Relaxed structures: Pm-3m NiAl(111) on I4/mmm Ba2ZnN2(110)

8 cells of NiAl(111) on 3 of Ba2ZnN2(110), with [1-21] along [1-1-1]; the film is strained by +1.5% and −1.0% in the plane and +0.2% along its normal. The learned potential PET-MAD placed the film on the substrate, for up to three pairs of terminations. DFT then relaxed up to 6 Å on each side of the interface, with the rest of the substrate held and the rest of the film rigid, and the same atoms of each slab alone.

The interface (56 Al, 48 Ba, 48 N, 56 Ni and 24 Zn atoms), relaxed in r2SCAN+rVV10:
232
Lattice="2.9315 6.4571 0 -14.6575 6.4571 0 0 0 48" pbc="T T F"
Ba 0 2.092 7.43
Ba -8.793 4.366 7.429
Ba -2.93 4.366 7.429
Ba -8.794 8.55 7.43
Ba -2.931 8.55 7.43
Ba -11.725 10.823 7.429
Zn -11.736 6.453 7.457
Zn -5.873 6.453 7.457
Zn -0.01 6.453 7.457
N -2.936 1.811 7.569
N -5.887 4.637 7.573
N -0.024 4.637 7.573
N -11.731 8.268 7.569
N -5.868 8.268 7.569
N -8.818 11.094 7.573
N -0.006 1.819 10.246
N -8.805 4.638 10.247
N -2.942 4.638 10.247
N -8.801 8.277 10.246
N -2.938 8.276 10.246
N -11.737 11.095 10.247
Ba -2.933 2.002 10.341
Ba -5.866 4.459 10.344
Ba -0.003 4.459 10.344
Zn -8.8 6.457 10.253
Zn -2.937 6.457 10.253
Zn 2.926 6.457 10.253
Ba -11.727 8.46 10.341
Ba -5.864 8.46 10.341
Ba -8.797 10.916 10.344
N -2.931 1.824 13.26
Ba 0 2.006 13.26
Ba -8.794 4.451 13.26
Ba -2.932 4.451 13.26
N -5.863 4.633 13.26
N 0 4.633 13.26
Zn -11.726 6.457 13.26
Zn -5.863 6.457 13.26
Zn 0 6.457 13.26
N -11.726 8.281 13.26
N -5.863 8.281 13.26
Ba -8.794 8.463 13.26
Ba -2.932 8.463 13.26
Ba -11.726 10.908 13.26
N -8.794 11.09 13.26
Zn 0 0 16.192
N 0 1.824 16.192
Ba -2.932 2.006 16.192
Ba -5.863 4.451 16.192
Ba 0 4.451 16.192
N -8.794 4.633 16.192
N -2.932 4.633 16.192
Zn -8.794 6.457 16.192
Zn -2.932 6.457 16.192
N -8.794 8.281 16.192
N -2.932 8.281 16.192
Ba -11.726 8.463 16.192
Ba -5.863 8.463 16.192
Ba -8.794 10.908 16.192
N -11.726 11.09 16.192
N -2.931 1.824 19.123
Ba 0 2.006 19.123
Ba -8.794 4.451 19.123
Ba -2.932 4.451 19.123
N -5.863 4.633 19.123
N 0 4.633 19.123
Zn -11.726 6.457 19.123
Zn -5.863 6.457 19.123
Zn 0 6.457 19.123
N -11.726 8.281 19.123
N -5.863 8.281 19.123
Ba -8.794 8.463 19.123
Ba -2.932 8.463 19.123
Ba -11.726 10.908 19.123
N -8.794 11.09 19.123
Zn 0 0 22.055
N 0 1.824 22.055
Ba -2.932 2.006 22.055
Ba -5.863 4.451 22.055
Ba 0 4.451 22.055
N -8.794 4.633 22.055
N -2.932 4.633 22.055
Zn -8.794 6.457 22.055
Zn -2.932 6.457 22.055
N -8.794 8.281 22.055
N -2.932 8.281 22.055
Ba -11.726 8.463 22.055
Ba -5.863 8.463 22.055
Ba -8.794 10.908 22.055
N -11.726 11.09 22.055
N -2.906 1.942 24.942
Ba -2.919 4.576 24.909
N 0.04 4.753 24.882
Zn -11.738 6.381 24.867
Zn -5.885 6.431 24.916
Zn 0.054 6.578 24.855
N -11.736 8.216 24.902
Ba -8.832 8.344 24.928
N -8.8 11.008 24.904
Ba -8.837 4.417 25
N -5.864 4.606 24.976
N -5.888 8.254 24.974
Ba -2.94 8.455 24.984
Ba -11.683 10.918 25.027
Ba 0.032 2.11 25.105
Ba -3.1 2.315 27.715
Ba 0.014 5.053 27.713
Ba -5.914 4.584 27.788
Ba -11.937 7.845 27.751
Ba -5.818 8.246 27.802
Ba -8.818 10.548 27.753
N -8.969 4.285 28.098
N -2.716 4.815 28.133
N -9.2 7.973 28.083
N -2.953 8.519 28.146
N -10.701 12.268 28.124
N 0.527 2.696 28.211
Zn -8.983 6.143 28.22
Zn -3.021 6.646 28.48
Zn -0.228 0.847 28.618
Al 0.94 3.021 30.025
Al -9.221 4.122 30.011
Al -2.562 4.623 30.04
Al -9.554 8.057 29.973
Al -10.543 11.964 29.959
Al -2.89 8.746 30.061
Al 0.807 7.082 30.265
Al -6.214 6.381 30.355
Ni -10.728 5.878 30.943
Ni -3.865 6.591 31
Ni -11.174 9.791 30.973
Ni -3.513 2.538 31.08
Ni -7.093 4.207 31.137
Ni -0.231 4.943 31.099
Ni -7.431 8.357 31.087
Ni 0.151 0.907 31.167
Al -8.832 10.222 31.533
Al -1.55 6.85 31.63
Al -12.147 7.679 31.56
Al -1.214 2.812 31.711
Al -4.812 4.451 31.69
Al 2.08 5.182 31.701
Al -8.458 6.149 31.718
Al -5.152 8.53 31.69
Ni -9.806 8.026 32.508
Ni -6.508 10.443 32.547
Ni -10.196 12.005 32.501
Ni 1.14 3.06 32.551
Ni -2.515 4.733 32.556
Ni -2.857 8.756 32.569
Ni -6.14 6.372 32.699
Ni 0.769 7.121 32.661
Al -3.49 2.591 33.45
Al -10.804 5.859 33.372
Al -3.832 6.631 33.422
Al -7.504 8.281 33.441
Al -11.184 9.863 33.387
Al 0.176 0.953 33.48
Al -7.135 4.213 33.472
Al -0.201 4.978 33.454
Ni -12.148 7.723 34.148
Ni -8.861 10.17 34.112
Ni -1.172 2.853 34.221
Ni -4.806 4.495 34.22
Ni 2.125 5.277 34.216
Ni -8.496 6.124 34.207
Ni -1.528 6.902 34.188
Ni -5.179 8.53 34.205
Al -9.838 8.006 35.036
Al -6.548 10.422 35.047
Al -10.193 12.02 35.039
Al 1.161 3.133 35.056
Al -2.505 4.759 35.063
Al -6.17 6.38 35.097
Al 0.782 7.171 35.088
Al -2.867 8.791 35.063
Ni 0.176 0.993 35.875
Ni -3.489 2.607 35.875
Ni -7.153 4.221 35.875
Ni -0.191 5.029 35.875
Ni -10.818 5.836 35.875
Ni -3.855 6.643 35.875
Ni -7.52 8.257 35.875
Ni -11.184 9.871 35.875
Al -1.17 2.892 36.726
Al -4.834 4.506 36.726
Al 2.128 5.313 36.726
Al -8.499 6.12 36.726
Al -1.536 6.928 36.726
Al -12.163 7.735 36.726
Al -5.201 8.542 36.726
Al -8.865 10.156 36.726
Ni 1.15 3.173 37.516
Ni -2.514 4.787 37.516
Ni -6.178 6.402 37.516
Ni 0.784 7.209 37.516
Ni -9.843 8.016 37.516
Ni -2.88 8.823 37.516
Ni -6.545 10.437 37.516
Ni -10.209 12.051 37.516
Al 0.173 1.034 38.31
Al -3.491 2.648 38.31
Al -7.156 4.263 38.31
Al -0.193 5.07 38.31
Al -10.82 5.877 38.31
Al -3.858 6.684 38.31
Al -7.522 8.298 38.31
Al -11.186 9.913 38.31
Ni -1.17 2.939 39.222
Ni -4.834 4.553 39.222
Ni 2.128 5.361 39.222
Ni -8.498 6.168 39.222
Ni -1.536 6.975 39.222
Ni -12.163 7.782 39.222
Ni -5.201 8.589 39.222
Ni -8.865 10.203 39.222
Al 1.15 3.214 40.052
Al -2.514 4.828 40.052
Al -6.178 6.442 40.052
Al 0.784 7.25 40.052
Al -9.843 8.057 40.052
Al -2.88 8.864 40.052
Al -6.545 10.478 40.052
Al -10.209 12.092 40.052
Ni 0.173 1.081 40.564
Ni -3.491 2.695 40.564
Ni -7.156 4.309 40.564
Ni -0.193 5.117 40.564
Ni -10.82 5.924 40.564
Ni -3.858 6.731 40.564
Ni -7.522 8.345 40.564
Ni -11.186 9.959 40.564

The strained slab of Pm-3m NiAl(111) alone (56 Al and 56 Ni atoms), relaxed in r2SCAN+rVV10:
112
Lattice="2.9315 6.4571 0 -14.6575 6.4571 0 0 0 24" pbc="T T F"
Al 1.161 3.122 6.795
Al -2.503 4.736 6.795
Al -6.168 6.35 6.795
Al 0.794 7.158 6.795
Al -9.832 7.965 6.795
Al -2.87 8.772 6.795
Al -6.534 10.386 6.795
Al -10.199 12 6.795
Ni 0.178 0.96 7.64
Ni -3.486 2.575 7.64
Ni -7.15 4.189 7.64
Ni -0.188 4.996 7.64
Ni -10.815 5.803 7.64
Ni -3.853 6.61 7.64
Ni -7.517 8.225 7.64
Ni -11.181 9.839 7.64
Al -1.163 2.857 8.294
Al -4.827 4.471 8.294
Al 2.135 5.279 8.294
Al -8.492 6.086 8.294
Al -1.529 6.893 8.294
Al -12.156 7.7 8.294
Al -5.194 8.507 8.294
Al -8.858 10.121 8.294
Ni 1.162 3.139 9.217
Ni -2.503 4.754 9.217
Ni -6.167 6.368 9.217
Ni 0.795 7.175 9.217
Ni -9.831 7.982 9.217
Ni -2.869 8.789 9.217
Ni -6.534 10.404 9.217
Ni -10.198 12.018 9.217
Al 0.184 1.004 10.043
Al -3.48 2.619 10.043
Al -7.144 4.233 10.043
Al -0.182 5.04 10.043
Al -10.809 5.847 10.043
Al -3.846 6.654 10.043
Al -7.511 8.268 10.043
Al -11.175 9.883 10.043
Ni -1.155 2.911 10.843
Ni -4.819 4.526 10.843
Ni 2.143 5.333 10.843
Ni -8.484 6.14 10.843
Ni -1.521 6.947 10.843
Ni -12.148 7.754 10.843
Ni -5.186 8.561 10.843
Ni -8.85 10.175 10.843
Al 1.163 3.183 11.682
Al -2.502 4.798 11.682
Al -6.166 6.412 11.682
Al 0.796 7.219 11.682
Al -9.831 8.026 11.682
Al -2.868 8.833 11.682
Al -6.533 10.448 11.682
Al -10.197 12.062 11.682
Ni 0.182 1.035 12.495
Ni -3.482 2.65 12.495
Ni -7.147 4.264 12.495
Ni -0.184 5.071 12.495
Ni -10.811 5.878 12.495
Ni -3.849 6.685 12.495
Ni -7.513 8.299 12.495
Ni -11.178 9.914 12.495
Al -1.163 2.934 13.346
Al -4.828 4.548 13.346
Al 2.135 5.356 13.346
Al -8.492 6.163 13.346
Al -1.53 6.97 13.346
Al -12.156 7.777 13.346
Al -5.194 8.584 13.346
Al -8.858 10.198 13.346
Ni 1.157 3.215 14.136
Ni -2.507 4.83 14.136
Ni -6.172 6.444 14.136
Ni 0.79 7.251 14.136
Ni -9.836 8.058 14.136
Ni -2.874 8.865 14.136
Ni -6.538 10.479 14.136
Ni -10.203 12.094 14.136
Al 0.18 1.077 14.93
Al -3.485 2.691 14.93
Al -7.149 4.305 14.93
Al -0.187 5.112 14.93
Al -10.813 5.919 14.93
Al -3.851 6.726 14.93
Al -7.516 8.341 14.93
Al -11.18 9.955 14.93
Ni -1.163 2.982 15.842
Ni -4.828 4.596 15.842
Ni 2.135 5.403 15.842
Ni -8.492 6.21 15.842
Ni -1.53 7.017 15.842
Ni -12.156 7.824 15.842
Ni -5.194 8.631 15.842
Ni -8.858 10.246 15.842
Al 1.157 3.256 16.673
Al -2.507 4.87 16.673
Al -6.172 6.485 16.673
Al 0.79 7.292 16.673
Al -9.836 8.099 16.673
Al -2.874 8.906 16.673
Al -6.538 10.52 16.673
Al -10.203 12.135 16.673
Ni 0.18 1.123 17.185
Ni -3.485 2.737 17.185
Ni -7.149 4.352 17.185
Ni -0.187 5.159 17.185
Ni -10.813 5.966 17.185
Ni -3.851 6.773 17.185
Ni -7.516 8.387 17.185
Ni -11.18 10.002 17.185

The interface (56 Al, 48 Ba, 48 N, 56 Ni and 24 Zn atoms), relaxed in r2SCAN+rVV10:
232
Lattice="2.9315 6.4571 0 -14.6575 6.4571 0 0 0 46.08" pbc="T T F"
Ba 0 2.092 6.505
Ba -8.793 4.366 6.505
Ba -2.93 4.366 6.505
Zn -11.736 6.453 6.532
Zn -5.873 6.453 6.532
Zn -0.01 6.453 6.532
Ba -8.794 8.55 6.505
Ba -2.931 8.55 6.505
Ba -11.725 10.823 6.505
N -2.936 1.811 6.645
N -5.887 4.637 6.648
N -0.024 4.637 6.648
N -11.731 8.268 6.645
N -5.868 8.268 6.645
N -8.818 11.094 6.648
N -0.006 1.819 9.322
N -8.805 4.638 9.323
N -2.942 4.638 9.323
Zn -8.8 6.457 9.328
Zn -2.937 6.457 9.328
Zn 2.926 6.457 9.328
N -8.801 8.277 9.322
N -2.938 8.276 9.322
N -11.737 11.095 9.323
Ba -2.933 2.002 9.417
Ba -5.866 4.459 9.419
Ba -0.003 4.459 9.419
Ba -11.727 8.46 9.417
Ba -5.864 8.46 9.417
Ba -8.797 10.916 9.419
N -2.931 1.824 12.336
Ba 0 2.006 12.336
Ba -8.794 4.451 12.336
Ba -2.932 4.451 12.336
N -5.863 4.633 12.336
N 0 4.633 12.336
Zn -11.726 6.457 12.336
Zn -5.863 6.457 12.336
Zn 0 6.457 12.336
N -11.726 8.281 12.336
N -5.863 8.281 12.336
Ba -8.794 8.463 12.336
Ba -2.932 8.463 12.336
Ba -11.726 10.908 12.336
N -8.794 11.09 12.336
Zn 0 0 15.267
N 0 1.824 15.267
Ba -2.932 2.006 15.267
Ba -5.863 4.451 15.267
Ba 0 4.451 15.267
N -8.794 4.633 15.267
N -2.932 4.633 15.267
Zn -8.794 6.457 15.267
Zn -2.932 6.457 15.267
N -8.794 8.281 15.267
N -2.932 8.281 15.267
Ba -11.726 8.463 15.267
Ba -5.863 8.463 15.267
Ba -8.794 10.908 15.267
N -11.726 11.09 15.267
N -2.931 1.824 18.199
Ba 0 2.006 18.199
Ba -8.794 4.451 18.199
Ba -2.932 4.451 18.199
N -5.863 4.633 18.199
N 0 4.633 18.199
Zn -11.726 6.457 18.199
Zn -5.863 6.457 18.199
Zn 0 6.457 18.199
N -11.726 8.281 18.199
N -5.863 8.281 18.199
Ba -8.794 8.463 18.199
Ba -2.932 8.463 18.199
Ba -11.726 10.908 18.199
N -8.794 11.09 18.199
Zn 0 0 21.13
N 0 1.824 21.13
Ba -2.932 2.006 21.13
Ba -5.863 4.451 21.13
Ba 0 4.451 21.13
N -8.794 4.633 21.13
N -2.932 4.633 21.13
Zn -8.794 6.457 21.13
Zn -2.932 6.457 21.13
N -8.794 8.281 21.13
N -2.932 8.281 21.13
Ba -11.726 8.463 21.13
Ba -5.863 8.463 21.13
Ba -8.794 10.908 21.13
N -11.726 11.09 21.13
Ba -2.949 8.382 23.877
N -3.046 1.79 24.022
Ba -8.785 4.526 24.025
N -5.817 4.546 24.026
N -0.081 4.608 24.042
Zn -5.826 6.377 24.032
Zn -0.065 6.422 24.011
Zn -11.7 6.493 23.997
N -5.79 8.203 23.974
N -11.715 8.309 24.031
N -8.736 11.128 24.006
Ba 0.02 1.939 24.147
Ba -2.93 4.38 24.059
Ba -8.807 8.504 24.068
Ba -11.728 10.948 24.14
Ba -5.976 8.508 26.728
Ba -6.023 4.032 26.857
N -8.569 4.871 26.903
Ba -8.583 11.225 26.895
Ba -3.069 1.638 26.964
N -0.324 1.78 26.957
Ba -0.005 4.332 26.95
Ba -11.48 8.489 26.955
N -8.673 8.605 26.977
N -11.824 11.002 26.97
Zn -8.63 6.727 27.095
Zn 2.855 6.397 27.212
N -3.032 4.051 27.776
N -3.413 7.85 27.761
Zn -3.189 5.945 27.945
Ni -0.507 1.787 28.879
Ni -8.29 5.015 28.857
Ni -8.557 8.933 28.928
Ni -12.031 10.919 28.911
Ni -4.831 7.566 29.145
Ni -4.385 3.787 29.159
Ni -1.074 6.039 29.329
Ni -11.912 6.701 29.349
Al -2.034 3.773 29.516
Al -2.47 8.026 29.496
Al -5.9 5.501 29.796
Al 1.236 6.299 29.764
Al -9.541 6.937 29.768
Al -13.082 8.778 29.813
Al -6.245 9.468 29.828
Al -9.847 10.954 29.832
Ni -3.118 1.739 30.576
Ni -6.762 3.321 30.554
Ni 0.184 4.152 30.565
Ni -10.514 4.874 30.633
Ni -3.426 5.788 30.644
Ni -14.06 6.525 30.63
Ni -7.166 7.326 30.577
Ni -10.824 8.872 30.602
Al -0.784 1.987 31.341
Al -8.141 5.185 31.37
Al -8.502 9.194 31.41
Al -12.148 10.857 31.392
Al -4.465 3.622 31.456
Al -1.145 6.045 31.546
Al -4.832 7.648 31.463
Al -11.774 6.807 31.591
Ni -2.137 3.868 32.169
Ni -2.517 7.934 32.21
Ni -5.8 5.519 32.277
Ni 1.19 6.315 32.254
Ni -9.431 7.092 32.261
Ni -13.141 8.732 32.267
Ni -6.166 9.559 32.283
Ni -9.838 11.114 32.276
Al -3.113 1.743 33.063
Al -6.781 3.355 33.062
Al 0.18 4.154 33.064
Al -10.445 4.95 33.093
Al -3.477 5.767 33.088
Al -14.11 6.571 33.088
Al -7.14 7.386 33.074
Al -10.811 8.984 33.079
Ni -0.796 2.019 33.848
Ni -4.467 3.62 33.889
Ni -8.122 5.24 33.879
Ni -1.164 6.045 33.934
Ni -4.821 7.663 33.898
Ni -8.501 9.269 33.891
Ni -12.147 10.887 33.868
Ni -11.787 6.856 33.967
Al -2.14 3.897 34.723
Al -5.805 5.511 34.723
Al 1.158 6.318 34.723
Al -9.469 7.125 34.723
Al -2.507 7.933 34.723
Al -13.134 8.74 34.723
Al -6.171 9.547 34.723
Al -9.836 11.161 34.723
Ni -3.118 1.758 35.561
Ni -6.782 3.373 35.561
Ni 0.18 4.18 35.561
Ni -10.446 4.987 35.561
Ni -3.484 5.794 35.561
Ni -14.111 6.601 35.561
Ni -7.148 7.408 35.561
Ni -10.813 9.022 35.561
Al -0.797 2.042 36.373
Al -4.461 3.656 36.373
Al -8.126 5.271 36.373
Al -1.163 6.078 36.373
Al -11.79 6.885 36.373
Al -4.828 7.692 36.373
Al -8.492 9.306 36.373
Al -12.156 10.921 36.373
Ni -2.144 3.943 37.167
Ni -5.808 5.558 37.167
Ni 1.154 6.365 37.167
Ni -9.472 7.172 37.167
Ni -2.51 7.979 37.167
Ni -13.137 8.786 37.167
Ni -6.174 9.594 37.167
Ni -9.839 11.208 37.167
Al -3.122 1.798 38.103
Al -6.786 3.412 38.103
Al 0.176 4.219 38.103
Al -10.45 5.026 38.103
Al -3.488 5.833 38.103
Al -14.115 6.641 38.103
Al -7.152 7.448 38.103
Al -10.817 9.062 38.103
Ni -0.799 2.078 38.792
Ni -4.464 3.692 38.792
Ni -8.128 5.306 38.792
Ni -1.166 6.114 38.792
Ni -11.793 6.921 38.792
Ni -4.83 7.728 38.792
Ni -8.495 9.342 38.792
Ni -12.159 10.956 38.792
Al -2.146 3.964 39.598
Al -5.81 5.579 39.598
Al 1.152 6.386 39.598
Al -9.475 7.193 39.598
Al -2.512 8 39.598
Al -13.139 8.807 39.598
Al -6.177 9.614 39.598
Al -9.841 11.229 39.598

The strained slab of Pm-3m NiAl(111) alone (56 Al and 56 Ni atoms), relaxed in r2SCAN+rVV10:
112
Lattice="2.9315 6.4571 0 -14.6575 6.4571 0 0 0 24" pbc="T T F"
Ni -0.802 1.939 6.814
Ni -4.467 3.553 6.814
Ni -8.131 5.167 6.814
Ni -1.169 5.974 6.814
Ni -11.795 6.781 6.814
Ni -4.833 7.588 6.814
Ni -8.497 9.203 6.814
Ni -12.162 10.817 6.814
Al -2.146 3.845 7.316
Al -5.81 5.459 7.316
Al 1.152 6.266 7.316
Al -9.475 7.073 7.316
Al -2.512 7.88 7.316
Al -13.139 8.687 7.316
Al -6.176 9.494 7.316
Al -9.841 11.109 7.316
Ni -3.123 1.698 8.14
Ni -6.787 3.312 8.14
Ni 0.175 4.12 8.14
Ni -10.451 4.927 8.141
Ni -3.489 5.734 8.14
Ni -14.116 6.541 8.141
Ni -7.154 7.348 8.14
Ni -10.818 8.962 8.14
Al -0.798 1.994 9.067
Al -4.462 3.608 9.067
Al -8.127 5.223 9.067
Al -1.165 6.03 9.067
Al -11.791 6.837 9.067
Al -4.829 7.644 9.067
Al -8.493 9.258 9.067
Al -12.157 10.873 9.067
Ni -2.14 3.892 9.839
Ni -5.805 5.507 9.839
Ni 1.158 6.314 9.839
Ni -9.469 7.121 9.839
Ni -2.507 7.928 9.839
Ni -13.133 8.735 9.839
Ni -6.171 9.542 9.839
Ni -9.835 11.157 9.839
Al -3.119 1.746 10.659
Al -6.783 3.36 10.659
Al 0.179 4.167 10.659
Al -10.447 4.974 10.66
Al -3.485 5.781 10.659
Al -14.112 6.588 10.659
Al -7.149 7.396 10.659
Al -10.814 9.01 10.659
Ni -0.795 2.032 11.499
Ni -4.459 3.646 11.499
Ni -8.123 5.261 11.499
Ni -1.161 6.068 11.498
Ni -11.788 6.875 11.499
Ni -4.826 7.682 11.498
Ni -8.49 9.296 11.498
Ni -12.154 10.911 11.499
Al -2.144 3.917 12.309
Al -5.808 5.532 12.309
Al 1.154 6.339 12.309
Al -9.472 7.146 12.309
Al -2.51 7.953 12.309
Al -13.137 8.76 12.309
Al -6.174 9.567 12.309
Al -9.839 11.182 12.309
Ni -3.121 1.779 13.147
Ni -6.785 3.393 13.147
Ni 0.177 4.2 13.147
Ni -10.45 5.007 13.147
Ni -3.487 5.814 13.147
Ni -14.114 6.622 13.147
Ni -7.152 7.429 13.147
Ni -10.816 9.043 13.147
Al -0.8 2.063 13.959
Al -4.465 3.677 13.959
Al -8.129 5.291 13.959
Al -1.167 6.098 13.959
Al -11.793 6.906 13.959
Al -4.831 7.713 13.959
Al -8.495 9.327 13.959
Al -12.16 10.941 13.959
Ni -2.147 3.964 14.753
Ni -5.811 5.578 14.753
Ni 1.151 6.385 14.753
Ni -9.476 7.193 14.753
Ni -2.513 8 14.753
Ni -13.14 8.807 14.753
Ni -6.178 9.614 14.753
Ni -9.842 11.228 14.753
Al -3.125 1.818 15.689
Al -6.789 3.432 15.689
Al 0.173 4.24 15.689
Al -10.454 5.047 15.689
Al -3.491 5.854 15.689
Al -14.118 6.661 15.689
Al -7.156 7.468 15.689
Al -10.82 9.082 15.689
Ni -0.803 2.098 16.378
Ni -4.467 3.713 16.378
Ni -8.132 5.327 16.378
Ni -1.169 6.134 16.378
Ni -11.796 6.941 16.378
Ni -4.833 7.748 16.378
Ni -8.498 9.363 16.378
Ni -12.162 10.977 16.378
Al -2.149 3.985 17.184
Al -5.813 5.599 17.184
Al 1.149 6.406 17.184
Al -9.478 7.213 17.184
Al -2.515 8.021 17.184
Al -13.142 8.828 17.184
Al -6.18 9.635 17.184
Al -9.844 11.249 17.184
